Relaxed structures: amorphous SiO2/HfO2 with an oxide layer of 75% Te and 25% Ti

Each slab has the added oxide between SiO2 below and HfO2 above. Learned potentials melted, quenched and relaxed it. DFT then relaxed only its middle, for up to 12 steps.

A slab (Hf24O112Si24Te6Ti2), relaxed in r2SCAN:
168
Lattice="10.5 0 0 0 10.5 0 0 0 30" pbc="T T F"
O 0.493 5.216 5.218
O 2.573 7.153 5.406
O 10.473 7.84 5.661
O 10.097 2.412 5.822
Si 1.056 6.641 5.844
O 5.292 7.533 5.926
O 3.752 9.564 5.958
O 7.954 8.522 6.071
Si 0.107 3.94 6.21
O 7.368 5.939 6.286
Si 3.743 7.962 6.258
O 5.491 1.182 6.425
Si 6.806 7.455 6.542
O 10.063 10.273 6.548
Si 9.496 8.738 6.614
O 2.925 1.389 6.697
Si 4.159 0.345 6.85
Si 9.605 1.288 6.93
O 1.523 3.655 6.914
O 8.011 1.134 6.958
O 6.892 3.44 7.079
O 9.396 4.462 7.148
Si 7.82 4.749 7.311
Si 6.64 1.864 7.356
O 1.114 6.364 7.436
Si 2.595 2.684 7.588
O 3.295 7.754 7.823
O 3.906 3.559 7.907
O 6.683 7.696 8.153
O 9.544 8.254 8.175
O 10.08 1.79 8.424
O 5.128 5.672 8.375
O 4.412 10.347 8.387
Si 2.109 6.927 8.568
O 7.615 5.301 8.83
O 6.284 1.548 8.921
O 2.072 2.208 9.024
Si 4.027 4.717 9.028
Si 6.416 6.373 9.038
O 2.725 5.638 9.346
O 1.299 7.919 9.548
Si 5.218 0.524 9.634
Si 0.587 2.056 9.635
Si 10.158 7.917 9.621
O 9.819 6.49 10.342
O 0.306 3.457 10.404
O 4.525 4.06 10.42
O 5.89 9.782 10.433
O 6.196 7.03 10.524
O 9.537 9.075 10.533
O 4.281 1.41 10.625
O 0.527 0.886 10.722
Si 6.144 8.464 11.346
Si 4.087 2.829 11.409
O 2.562 3.217 11.863
Si 0.973 3.611 11.883
Si 9.906 6.156 11.95
Si 9.108 8.983 12.094
O 7.507 8.695 12.185
Si 0.342 0.822 12.344
O 0.734 5.189 12.282
O 4.891 8.342 12.408
O 8.656 5.314 12.473
O 5.064 2.78 12.679
Te 3.441 7.122 12.713
O 9.907 7.652 12.663
O 9.471 10.457 12.674
O 0.261 2.436 12.809
O 1.564 0.036 12.963
O 2.291 8.07 13.735
O 7.375 3.166 14.043
Si 5.802 2.775 14.126
O 4.172 6.17 14.122
Ti 8.183 4.835 14.196
O 6.756 5.926 14.585
O 5.737 1.315 14.84
Hf 1.854 9.832 14.828
O 5.039 3.909 15.015
O 2.114 1.388 15.12
Si 5.301 5.522 15.127
O 9.481 5.048 15.336
O 10.402 9.736 15.33
O 3.768 9.561 15.463
Te 7.353 0.728 15.917
Te 1.141 2.779 15.869
O 10.12 1.762 16.362
O 4.996 5.947 16.646
O 6.147 9.878 16.658
Te 4.312 0.036 16.958
Ti 10.314 10.478 16.977
O 7.08 2.117 17.089
O 1.614 9.855 17.082
Te 9.383 6.456 17.177
O 2.402 5.472 17.346
O 7.772 5.59 17.366
O 1.978 2.526 17.498
O 8.547 10.035 17.452
Te 4.154 4.629 17.817
O 3.875 9.29 18.29
O 10.317 5.377 18.434
O 5.984 4.332 18.726
O 8.603 7.547 18.742
O 0.638 7.819 18.837
O 0.434 0.537 18.918
O 5.805 0.574 18.919
O 6.161 7.725 19.049
Hf 1.936 9.381 19.145
Hf 7.223 9.503 19.076
Hf 6.872 2.515 19.179
Hf 1.842 6.107 19.173
O 3.923 5.787 19.312
Hf 7.21 5.862 19.413
Hf 1.916 2.222 19.462
O 8.199 1.029 19.609
O 3.838 2.483 19.567
O 8.334 3.784 19.669
O 1.484 4.144 19.763
O 2.81 7.808 20.131
O 2.687 0.395 20.275
Hf 10.025 4.372 20.537
Hf 4.768 7.577 20.514
Hf 9.812 7.686 20.507
Hf 9.768 0.509 20.622
Hf 4.647 0.85 20.582
O 8.504 9.28 20.617
O 8.69 5.994 20.794
O 5.631 9.452 20.945
O 0.298 2.332 20.958
O 6.04 2.261 21.016
O 0.679 6.117 21.012
O 5.961 6.074 21.04
O 0.565 9.383 20.987
O 4.641 0.699 22.69
O 9.892 0.696 22.686
O 4.642 4.203 22.693
O 9.893 4.198 22.682
O 4.641 7.699 22.693
O 9.89 7.697 22.683
O 1.921 0.696 22.89
O 7.171 0.695 22.877
O 1.923 4.194 22.887
O 7.172 4.196 22.878
O 1.922 7.697 22.888
O 7.168 7.693 22.885
Hf 0.809 2.445 23.172
Hf 6.056 2.445 23.168
Hf 0.809 5.946 23.168
Hf 6.054 5.943 23.176
Hf 0.808 9.445 23.171
Hf 6.056 9.445 23.17
Hf 3.396 0.696 24.278
Hf 8.642 0.693 24.269
Hf 3.394 4.195 24.279
Hf 8.645 4.193 24.267
Hf 3.394 7.696 24.28
Hf 8.645 7.692 24.269
O 4.692 2.449 24.645
O 9.94 2.448 24.642
O 9.94 5.943 24.64
O 4.693 9.448 24.649
O 9.941 9.442 24.643
O 2.249 2.446 24.704
O 7.498 2.443 24.691
O 2.248 5.946 24.699
O 4.691 5.946 24.654
O 7.499 5.941 24.697
O 2.25 9.446 24.703
O 7.5 9.446 24.692

A slab (Hf24O112Si24Te6Ti2), relaxed in r2SCAN:
168
Lattice="10.5 0 0 0 10.5 0 0 0 30" pbc="T T F"
O 1.396 0.926 5.413
O 4.021 1.155 5.455
O 2.792 8.955 5.46
O 6.609 2.054 5.609
O 0.823 3.657 5.719
Si 2.76 0.124 5.874
O 9.337 1.757 5.861
O 4.261 6.503 5.91
O 4.731 3.863 5.984
Si 0.438 2.083 6.103
Si 5.057 2.26 6.141
O 1.676 6.366 6.308
Si 2.963 7.455 6.291
O 9.622 5.495 6.52
Si 7.914 2.068 6.614
Si 0.707 5.04 6.657
Si 5.08 5.308 6.709
O 6.716 5.609 6.721
O 8.079 3.522 7.318
Si 8.201 5.135 7.29
O 2.84 0.066 7.493
O 0.707 1.94 7.685
O 7.493 1.018 7.804
O 5.08 1.998 7.754
O 3.342 8.028 7.768
O 5.368 9.921 8.068
O 1.086 4.467 8.169
O 4.499 5.243 8.238
Si 3.788 9.513 8.261
Si 6.01 0.874 8.483
O 8.447 5.785 8.747
Si 0.792 3.009 8.888
O 9.738 2.936 9.464
O 9.177 8.188 9.706
Si 4.306 5.669 9.763
O 3.462 9.589 9.832
Si 9.222 6.569 9.985
O 4.675 7.225 10.045
O 5.874 1.047 10.061
O 9.036 0.397 10.24
O 1.713 2.569 10.162
O 2.773 5.405 10.186
O 0.323 6.278 10.171
Si 9.161 1.986 10.643
O 5.27 4.795 10.707
Si 3.807 8.36 10.814
Si 8.93 9.363 10.797
Si 1.687 6.257 11.038
O 7.712 2.46 11.199
O 2.399 7.713 11.286
O 7.415 9.025 11.28
O 8.572 6.19 11.426
Si 6.317 1.688 11.464
Si 1.315 2.103 11.708
O 10.206 2.23 11.841
O 1.579 0.516 11.989
O 4.78 8.952 11.967
O 10.01 9.251 12.002
O 5.248 2.679 12.137
Si 5.232 4.301 12.244
Si 6.311 9.346 12.401
O 6.402 0.476 12.542
O 1.46 5.55 12.473
O 2.058 3.003 12.813
Si 0.613 10.024 12.903
O 6.57 4.817 12.983
O 3.928 4.783 13.066
Ti 8.243 5.534 13.125
Si 2.332 4.514 13.393
O 9.429 4.347 13.743
O 1.556 8.977 13.679
O 6.584 8.681 13.813
O 10.397 0.552 13.962
Te 3.295 9.661 14.404
O 8.08 6.604 14.615
O 3.894 7.891 14.562
Te 5.769 7.075 14.728
O 2.002 4.686 14.952
Te 6.145 1.422 15.064
O 7.847 0.59 15.342
Si 9.307 3.879 15.328
O 9.467 9.044 15.348
O 5.067 10.449 15.363
O 10.059 2.497 15.635
O 7.73 3.714 15.608
Te 9.713 0.467 15.728
O 5.421 5.354 16.091
O 2.531 9.714 16.117
O 9.886 5.143 16.239
Hf 9.2 7.413 16.303
O 5.978 7.826 16.422
O 0.673 7.325 16.718
O 5.818 2.072 16.76
Hf 1.41 5.299 16.801
O 3.013 6.527 17.128
Hf 6.524 3.951 17.178
Hf 2.216 8.422 17.634
Te 2.965 1.7 17.811
Hf 4.986 6.492 17.751
O 1.543 3.532 17.868
O 8.518 8.266 17.934
O 1.612 0.417 18.209
O 4.695 3.988 18.173
O 6.99 5.682 18.257
O 4.272 0.432 18.493
O 4.026 8.267 18.645
O 7.767 3.199 18.663
O 0.872 5.725 18.921
O 7.653 0.369 19.099
O 0.971 8.657 19.217
O 3.02 2.293 19.659
O 4.441 5.981 19.667
Hf 8.017 8.898 19.717
Hf 0.878 3.767 19.804
O 0.075 1.964 19.895
Hf 0.84 0.159 20.145
Te 7.687 1.958 20.072
Hf 4.418 3.989 20.093
Hf 7.79 5.742 20.154
O 6.609 7.466 20.174
Ti 4.458 0.56 20.29
O 5.685 2.08 20.282
Hf 0.708 6.98 20.425
O 9.189 7.297 20.375
Hf 4.389 7.745 20.578
O 9.633 4.662 20.677
O 5.66 9.745 20.726
O 2.502 4.458 20.808
O 6.256 4.581 20.829
O 9.585 9.87 20.761
O 2.756 10.229 20.789
O 2.527 7.508 21.016
O 0.819 0.756 22.414
O 4.329 0.756 22.416
O 7.819 0.757 22.417
O 0.824 6.008 22.414
O 4.327 6.005 22.415
O 7.821 6.007 22.415
O 0.824 3.477 22.603
O 4.325 3.475 22.605
O 7.828 3.477 22.607
O 0.819 8.728 22.617
O 4.323 8.727 22.614
O 7.817 8.726 22.616
Hf 2.575 4.59 22.892
Hf 6.076 4.593 22.892
Hf 9.575 4.591 22.893
Hf 2.571 9.838 22.898
Hf 6.071 9.843 22.904
Hf 9.568 9.84 22.901
Hf 0.821 2.004 23.997
Hf 4.323 2.004 23.999
Hf 7.823 2.005 24.001
Hf 0.82 7.25 24.003
Hf 4.322 7.251 24.003
Hf 7.818 7.251 24.005
O 2.571 0.705 24.37
O 6.072 0.708 24.38
O 9.569 0.705 24.373
O 2.572 3.146 24.417
O 9.576 3.149 24.423
O 6.074 3.151 24.418
O 2.571 5.951 24.37
O 6.072 5.953 24.374
O 9.572 5.953 24.372
O 2.571 8.394 24.426
O 6.068 8.398 24.432
O 9.567 8.395 24.428

A slab (Hf24O112Si24Te6Ti2), relaxed in r2SCAN:
168
Lattice="10.5 0 0 0 10.5 0 0 0 30" pbc="T T F"
O 1.267 0.123 5.366
O 2.345 2.781 5.538
O 0.49 7.967 5.47
O 6.557 0.323 5.56
O 9.202 10.196 5.607
O 3.813 0.568 5.678
O 9.549 5.747 5.858
Si 0.176 9.542 5.938
Si 2.338 1.19 5.995
O 1.743 5.409 6.023
O 5.148 8.707 5.967
O 7.135 4.186 6.184
Si 5.132 10.328 6.223
O 4.388 4.452 6.251
Si 0.481 6.482 6.256
O 7.004 6.656 6.279
Si 2.765 4.144 6.393
Si 7.849 10.387 6.491
Si 8.097 5.47 6.559
Si 6.256 7.944 6.898
Si 5.749 4.013 7.074
O 7.51 8.94 7.162
O 1.971 1.234 7.579
O 5.652 2.505 7.628
O 0.181 9.492 7.552
O 5.297 0.058 7.849
O 7.8 0.941 7.753
O 0.517 6.892 7.83
O 2.685 3.723 7.963
O 8.501 5.274 8.135
O 5.387 7.601 8.229
Si 6.307 1.23 8.4
O 5.978 4.854 8.465
Si 0.326 8.301 8.62
Si 2.272 2.344 8.708
Si 7.377 5.136 9.29
O 9.478 8.146 9.533
O 1.548 8.633 9.603
O 3.291 1.602 9.727
O 1.093 2.902 9.679
Si 5.57 7.29 9.814
O 6.321 1.468 9.975
O 6.999 6.524 10.036
O 8.072 4.191 10.397
O 4.353 6.41 10.406
O 5.794 8.643 10.687
Si 1.385 3.588 11.142
O 2.238 4.984 11.102
Si 9.393 7.743 11.086
Si 1.664 8.836 11.209
Si 3.032 1.208 11.296
O 9.506 6.186 11.381
O 2.208 10.315 11.502
Si 6.048 1.347 11.581
Si 9.046 4.635 11.646
Si 3.248 6.182 11.585
O 10.422 3.812 11.745
O 2.524 7.628 11.776
O 0.123 8.613 11.815
O 4.495 1.034 11.905
O 2.217 2.446 11.964
O 8.189 8.398 11.957
Si 6.638 8.993 12.031
O 6.893 0.069 12.075
O 6.498 2.648 12.369
O 8.255 4.418 13.003
O 3.898 5.874 13.022
O 5.932 8.322 13.3
Si 7.271 3.271 13.677
Ti 9.484 9.063 13.72
O 10.431 10.376 14.242
O 8.169 2.127 14.38
O 1.858 6.51 14.523
O 8.036 9.701 14.513
Si 3.474 6.306 14.553
O 9.967 7.524 14.567
O 6.317 4.061 14.656
O 4.827 10.436 14.824
O 4.04 7.774 15.011
Te 5.637 8.833 15.162
Ti 8.978 0.793 15.355
O 3.848 5.156 15.579
Te 3.437 1.508 15.741
O 10.422 5.08 15.79
Te 8.037 5.659 15.879
Te 0.568 6.783 15.936
O 0.138 1.617 16.023
O 4.971 2.371 16.329
O 6.273 6.249 16.267
Hf 5.374 4.372 16.522
O 2.444 3.008 16.714
O 8.294 0.414 16.903
O 7.723 4.109 16.994
O 8.786 7.008 17.001
O 3.091 0.258 17.056
Te 0.55 2.919 17.268
O 4.632 4.779 18.416
O 9.564 2.109 18.653
O 1.563 2.01 18.802
O 7.026 8.97 18.824
O 9.524 8.993 18.812
O 1.793 5.198 18.864
O 9.558 5.396 18.876
O 1.752 8.974 18.879
O 4.233 8.97 18.858
Hf 8.258 0.196 18.969
O 4.164 1.928 18.971
O 7.031 1.988 18.956
O 7.087 5.561 19.003
Hf 8.236 3.775 19.137
Hf 8.401 7.224 19.118
Te 3.022 7.417 19.061
Hf 3.096 0.211 19.151
Hf 3.111 3.65 19.229
Hf 5.648 1.922 20.411
Hf 0.422 5.383 20.351
Hf 5.687 5.38 20.372
O 4.484 7.061 20.356
Hf 0.33 9.024 20.36
Hf 5.755 8.959 20.365
O 9.696 0.282 20.525
Hf 0.302 1.975 20.462
O 4.536 0.152 20.634
O 9.845 7.213 20.593
O 4.477 3.74 20.735
O 9.714 3.682 20.665
O 1.889 7.236 20.699
O 7.041 0.171 20.796
O 1.769 0.264 20.785
O 7.027 3.724 20.829
O 7.041 7.275 20.846
O 1.79 3.624 20.871
O 0.671 1.958 22.501
O 5.917 1.964 22.506
O 0.663 5.462 22.505
O 5.915 5.458 22.492
O 0.664 8.952 22.507
O 5.918 8.953 22.5
O 3.195 1.956 22.7
O 8.444 1.96 22.695
O 3.189 5.458 22.693
O 8.442 5.46 22.704
O 3.192 8.956 22.695
O 8.443 8.961 22.708
Hf 2.08 0.206 22.986
Hf 7.331 0.21 22.99
Hf 2.079 3.707 22.984
Hf 7.328 3.71 22.985
Hf 2.074 7.207 22.989
Hf 7.33 7.209 22.985
Hf 4.663 1.957 24.089
Hf 9.915 1.96 24.084
Hf 4.665 5.457 24.076
Hf 9.913 5.459 24.092
Hf 4.663 8.954 24.082
Hf 9.915 8.958 24.094
O 0.708 0.209 24.457
O 3.517 0.205 24.513
O 5.957 0.207 24.458
O 8.768 0.216 24.518
O 0.708 3.711 24.457
O 3.517 3.709 24.51
O 5.957 3.714 24.457
O 8.766 3.708 24.514
O 0.707 7.21 24.467
O 3.516 7.207 24.509
O 5.956 7.204 24.453
O 8.765 7.21 24.519

A slab (Hf24O112Si24Te6Ti2), relaxed in r2SCAN:
168
Lattice="10.5 0 0 0 10.5 0 0 0 30" pbc="T T F"
O 7.506 3.908 5.232
O 5.923 6.235 5.422
O 10.264 2.8 5.51
Si 8.931 3.667 6.019
Si 6.281 4.722 5.994
O 1.143 0.468 6.14
O 2.437 2.69 6.146
O 4.933 3.802 6.066
O 3.517 6.931 6.051
O 5.306 8.948 6.064
O 9.44 5.187 6.329
Si 5.055 7.336 6.288
O 4.754 1.205 6.358
Si 0.943 2.064 6.425
O 1.452 8.335 6.546
Si 3.985 2.627 6.695
O 1.377 5.684 6.871
Si 4.836 10.209 7.023
Si 2.263 7.018 7.054
Si 1.723 9.815 7.125
O 8.547 2.899 7.401
O 6.855 5.044 7.483
Si 10.419 5.594 7.55
O 3.308 9.922 7.45
O 5.298 7.05 7.875
O 0.447 2.175 7.995
O 3.798 2.827 8.299
O 10.167 6.987 8.326
O 5.816 10.239 8.328
Si 6.586 6.3 8.467
O 7.691 7.498 8.532
O 1.031 9.946 8.547
Si 9.658 3 8.58
O 2.628 7.058 8.635
O 10.247 4.505 8.732
Si 9.064 7.519 9.318
O 9.482 8.96 9.807
Si 3.634 2.467 9.869
Si 5.232 10.21 9.889
O 6.39 5.674 9.96
Si 2.997 7.781 10.044
O 4.139 8.968 10.039
Si 0.505 9.449 9.954
O 9.193 2.635 10.112
O 4.593 1.189 10.19
O 2.137 1.983 10.238
O 9.005 6.484 10.498
O 1.588 8.413 10.582
O 3.823 3.825 10.759
O 0.303 0.2 10.894
O 3.387 6.525 10.979
O 6.449 10.057 10.954
Si 1.347 1.269 11.436
Si 6.5 6.041 11.556
O 6.48 7.637 11.627
Si 9.503 3.02 11.7
Si 3.75 5.137 11.722
O 10.083 4.541 11.824
Si 9.298 5.919 11.955
O 0.355 2.264 12.209
Si 6.939 9.081 12.169
O 5.253 5.342 12.302
O 2.361 0.515 12.431
O 7.784 5.557 12.421
O 8.547 9.162 12.465
O 8.335 2.789 12.797
O 10.105 7.023 12.788
O 2.792 4.961 13.046
Si 9.714 8.483 13.408
O 6.136 9.356 13.538
O 0.624 9.307 13.556
Si 2.055 10.075 13.728
O 3.364 9.08 13.886
Hf 8.058 3.176 14.778
O 9.002 8.175 14.805
Te 0.793 2.788 14.946
Te 3.533 5.182 14.909
O 2.085 0.627 14.951
O 9.645 1.437 14.957
O 6.937 4.872 14.971
Te 4.896 9.457 15.036
O 9.829 3.996 15.306
O 2.365 3.964 15.666
O 5.071 7.72 15.736
O 2.62 6.585 15.769
O 6.994 2.124 16.095
Ti 6.59 5.636 16.527
O 3.36 9.494 16.614
O 1.018 2.168 16.744
Te 9.267 8.044 16.739
O 8.431 9.781 16.721
Ti 2.582 0.722 16.822
O 4.149 1.565 16.752
Te 9.545 0.878 16.912
O 7.604 7.202 16.971
O 4.861 4.885 17.051
O 0.542 10.145 17.054
Hf 3.521 7.59 17.339
O 7.671 4.523 17.413
Hf 5.867 1.932 17.787
O 6.008 0.178 18.571
O 5.005 7.048 18.552
O 2.331 0.774 18.736
O 2.58 6.079 18.73
O 2.429 8.57 18.816
O 9.695 8.585 18.835
O 9.778 0.663 19.018
Hf 4.198 4.723 19.021
O 9.539 5.975 19.002
O 4.532 2.739 19.169
Te 0.811 4.773 19.19
O 7.649 2.539 19.338
Hf 8.044 4.512 19.341
Hf 0.828 9.829 19.277
O 6.11 4.968 19.577
O 2.335 3.712 19.909
O 9.925 3.614 20.061
O 7.357 8.351 20.31
Hf 2.829 1.774 20.381
Hf 5.958 6.882 20.421
Hf 9.394 7.436 20.429
Hf 6.011 9.998 20.397
Hf 9.18 1.731 20.473
Hf 2.673 7.424 20.489
O 4.581 8.441 20.707
O 0.909 5.882 20.78
O 0.803 8.435 20.801
O 0.938 0.794 20.909
O 4.113 5.841 20.904
O 7.725 0.45 21.034
O 4.335 0.601 20.98
O 7.902 5.913 20.963
O 2.548 1.85 22.617
O 9.549 1.849 22.618
O 6.049 1.854 22.617
O 2.547 7.097 22.601
O 6.045 7.101 22.601
O 9.551 7.098 22.604
O 2.548 4.568 22.802
O 6.05 4.572 22.804
O 9.552 4.568 22.8
O 2.547 9.823 22.808
O 6.049 9.826 22.812
O 9.547 9.822 22.808
Hf 0.798 0.437 23.1
Hf 4.298 0.436 23.099
Hf 7.799 0.438 23.102
Hf 0.8 5.684 23.083
Hf 4.298 5.684 23.083
Hf 7.801 5.684 23.081
Hf 2.549 3.1 24.2
Hf 6.05 3.102 24.199
Hf 9.551 3.102 24.199
Hf 2.547 8.343 24.19
Hf 6.047 8.344 24.19
Hf 9.548 8.346 24.192
O 0.801 1.803 24.576
O 4.299 1.802 24.575
O 7.799 1.804 24.576
O 0.798 4.247 24.618
O 4.298 4.245 24.616
O 7.802 4.247 24.614
O 0.801 7.048 24.56
O 4.296 7.047 24.558
O 7.796 7.049 24.554
O 0.796 9.49 24.622
O 4.296 9.488 24.62
O 7.799 9.49 24.623

A slab (Hf24O112Si24Te6Ti2), relaxed in r2SCAN:
168
Lattice="10.5 0 0 0 10.5 0 0 0 30" pbc="T T F"
O 0.204 5.249 5.367
O 2.096 7.242 5.5
O 9.776 2.42 5.622
O 10 7.893 5.723
O 7.37 8.236 5.705
O 7.091 1.838 5.768
O 4.869 7.239 5.836
O 8.949 10.359 5.831
Si 0.604 6.722 5.988
Si 10.411 3.842 6.204
Si 8.625 1.405 6.254
Si 3.409 7.758 6.345
Si 8.78 8.806 6.304
O 4.255 3.054 6.372
O 3.461 9.398 6.37
Si 6.324 7.329 6.558
Si 5.748 2.313 6.655
O 7.015 5.874 6.747
O 1.421 3.504 6.787
O 9.135 4.276 7.117
O 5.224 0.851 7.176
Si 2.862 2.906 7.294
Si 3.783 0.12 7.401
O 2.651 1.291 7.363
O 6.499 3.457 7.527
Si 7.624 4.631 7.571
O 0.657 6.54 7.605
O 3.221 7.095 7.823
O 8.755 1.414 7.897
O 6.136 8.044 8.022
O 8.639 8.682 7.953
Si 1.826 6.92 8.646
O 3.176 3.6 8.752
Si 7.291 8.768 8.912
O 3.758 9.966 8.862
O 7.843 4.937 9.135
O 7.026 10.352 9.159
Si 8.097 1.056 9.34
O 1.793 8.304 9.516
O 2.095 5.767 9.715
O 7.36 2.385 9.91
Si 2.639 4.311 10.082
Si 3.133 9.098 10.058
O 9.269 0.524 10.322
Si 7.958 3.83 10.326
O 7.066 8.031 10.362
O 4.319 8.102 10.545
O 9.478 3.491 10.69
O 1.389 3.558 10.739
O 3.716 4.293 11.284
Si 5.715 7.788 11.288
O 9.909 8.64 11.261
O 2.715 10.048 11.279
O 10.467 5.806 11.508
Si 0.14 4.146 11.554
O 7.435 4.49 11.677
Si 9.637 10.245 11.685
O 5.602 6.259 11.79
O 5.78 0.895 11.879
O 0.484 0.396 12.315
Si 2.096 0.337 12.533
Si 6.321 5.099 12.648
Te 9.901 7.276 12.588
O 2.782 1.81 12.709
O 5.873 8.654 12.654
O 8.446 10.222 12.771
Ti 3.743 3.383 12.858
O 0.322 3.684 13.085
O 5.489 3.791 13.163
O 1.079 7.835 13.153
Te 6.374 10.423 13.247
O 2.45 10.048 13.938
O 6.958 5.79 13.977
O 3.126 4.377 14.276
Si 10.465 4.26 14.57
O 0.493 5.83 14.568
O 8.889 4.239 14.702
O 4.808 0.776 14.758
Te 1.978 7 14.877
Te 3.125 0.526 15.481
Te 7.061 4.71 15.582
Te 8.416 0.914 15.666
O 10.276 0.993 15.838
O 0.728 3.499 15.762
O 5.127 5.267 15.832
Si 3.663 4.583 15.859
O 0.775 8.055 15.907
O 2.656 5.824 16.411
O 3.425 9.496 16.527
O 3.495 3.191 16.646
O 7.853 6.039 16.622
O 8.076 9.943 16.724
O 8.371 2.424 16.84
Ti 0.009 2.498 17.102
Si 0.601 8.496 17.455
O 1.12 9.936 17.911
O 9.662 8.115 18.13
O 1.309 1.929 18.216
O 9.8 3.86 18.288
O 1.601 7.606 18.444
O 3.895 0.932 18.59
O 9.472 0.971 18.61
O 4.384 4.632 18.572
Hf 8.147 6.241 18.646
O 4.216 7.85 18.57
O 6.894 0.955 18.722
Hf 3.159 2.896 18.677
O 7.182 4.418 18.699
O 1.856 4.526 18.745
O 7.106 7.97 18.658
Hf 3.127 9.572 18.655
Hf 8.205 9.777 18.846
Hf 8.211 2.604 19.026
Hf 3.117 6.152 18.995
O 9.777 6.129 19.896
Hf 0.458 0.916 20.016
Hf 5.478 0.943 20.144
Hf 0.412 4.292 20.082
Hf 5.691 4.486 20.14
Hf 5.645 7.947 20.128
O 4.515 2.76 20.238
Hf 0.363 7.893 20.186
O 9.721 9.591 20.275
O 4.494 9.657 20.272
O 1.803 9.671 20.427
O 1.799 2.614 20.547
O 9.72 2.626 20.467
O 4.507 6.213 20.497
O 7.055 6.21 20.502
O 6.968 2.701 20.63
O 1.774 6.284 20.611
O 7.003 9.685 20.569
O 0.627 0.934 22.225
O 5.876 0.933 22.226
O 0.627 4.432 22.222
O 5.876 4.433 22.227
O 0.626 7.939 22.224
O 5.877 7.932 22.224
O 3.155 0.937 22.419
O 8.405 0.931 22.424
O 3.155 4.436 22.421
O 8.403 4.43 22.421
O 3.154 7.938 22.416
O 8.404 7.934 22.422
Hf 2.041 2.686 22.707
Hf 7.289 2.68 22.711
Hf 2.04 6.188 22.704
Hf 7.29 6.182 22.709
Hf 2.038 9.688 22.705
Hf 7.29 9.683 22.71
Hf 4.624 0.934 23.811
Hf 9.878 0.932 23.813
Hf 4.626 4.435 23.812
Hf 9.877 4.431 23.808
Hf 4.624 7.936 23.808
Hf 9.877 7.935 23.81
O 0.672 2.686 24.181
O 3.479 2.687 24.236
O 5.921 2.683 24.184
O 8.73 2.683 24.238
O 0.673 6.187 24.178
O 3.48 6.188 24.231
O 5.923 6.187 24.184
O 8.732 6.182 24.233
O 0.668 9.688 24.18
O 3.474 9.687 24.235
O 5.915 9.683 24.178
O 8.726 9.683 24.243
